Relaxed point defects in MnTaO4 (I41md)

Each is one defect in a periodic cell, named by the atoms that it adds and removes. Nearby atoms may have rearranged, and its site needn't be the most stable one. Unless it was free, the lattice is the bulk crystal's, which may come from another functional.

One Ta vacancy (Mn16O64Ta15, net moment 59 μB), relaxed in r2SCAN:
95
Lattice="6.6972 -6.6972 5.9611 6.6972 6.6972 5.9611 -6.6972 6.6972 5.9611" pbc="T T T"
O 1.37 0 1.223
O 0 2.191 2.897
O 3.282 -1.244 3.023
O 3.282 1.244 3.023
O 4.671 -3.366 4.44
Ta 0 3.27 4.406
O -2.039 3.357 4.442
O 2.039 3.357 4.442
O 4.671 3.366 4.44
Mn 3.131 0 4.466
O 1.37 0 4.559
O 3.332 -1.32 5.919
Mn 0 0 5.875
O 3.332 1.32 5.919
O 0 4.73 5.916
O -3.302 5.364 5.925
O 3.302 5.364 5.925
O 0 2.17 5.986
Ta -3.351 3.381 5.965
Ta 3.351 3.381 5.965
O 5.327 6.697 7.185
Mn 6.697 -3.388 7.417
O 4.667 -3.348 7.409
O 1.327 0 7.408
O 5.383 0 7.396
O 8.012 0 7.396
O 4.667 3.348 7.409
Mn 0 3.445 7.386
Mn 6.697 3.388 7.417
O -1.304 6.697 7.419
O 1.304 6.697 7.419
Ta 3.352 0 7.458
O -2.137 3.368 7.476
O 2.137 3.368 7.476
Ta -3.52 6.697 7.484
Ta 3.52 6.697 7.484
Mn 3.389 -3.363 8.903
O 6.697 -1.995 8.896
O 3.37 -1.256 8.929
O 10.025 -1.256 8.929
Ta 0 0 8.939
O 3.37 1.256 8.929
O 10.025 1.256 8.929
O 0 2.029 8.874
O 6.697 1.995 8.896
Mn 3.389 3.363 8.903
O 6.697 4.506 8.858
O 0 4.65 8.926
Ta 0 6.697 8.946
O 0 8.745 8.926
Ta 6.697 0 8.956
O 3.415 5.453 8.984
O 3.415 7.942 8.984
O 1.247 0 10.417
Mn 3.369 0 10.396
Mn 10.025 0 10.396
Ta 0 3.311 10.425
O 2.026 3.331 10.401
O 4.658 3.34 10.403
O 8.737 3.34 10.403
Ta 6.697 3.427 10.368
O -1.282 6.697 10.41
O 1.282 6.697 10.41
Mn 3.566 6.697 10.427
Ta 0 10.083 10.425
O 2.026 10.063 10.401
O 5.46 0 10.456
O 7.934 0 10.456
O 5.327 6.697 10.521
Mn 0 0 11.911
Mn 6.697 0 11.919
O 3.396 1.333 11.886
O 9.999 1.333 11.886
O 0 1.97 11.87
O 6.697 1.967 11.877
Ta 3.346 3.316 11.926
Ta 10.049 3.316 11.926
O 0 4.533 11.905
O 6.697 4.528 11.947
O 3.366 5.377 11.88
Mn 0 6.697 11.852
O 3.366 8.018 11.88
O 0 8.862 11.905
O 0 11.424 11.87
Mn 6.697 3.252 13.347
O 2.03 3.35 13.37
O 4.56 3.329 13.437
O 8.835 3.329 13.437
Ta 3.345 6.697 13.419
O 5.37 6.697 13.369
O 2.03 10.045 13.37
O 6.697 4.668 14.835
Mn 3.308 3.334 14.864
Mn 3.308 10.06 14.864
O 5.451 6.697 16.378
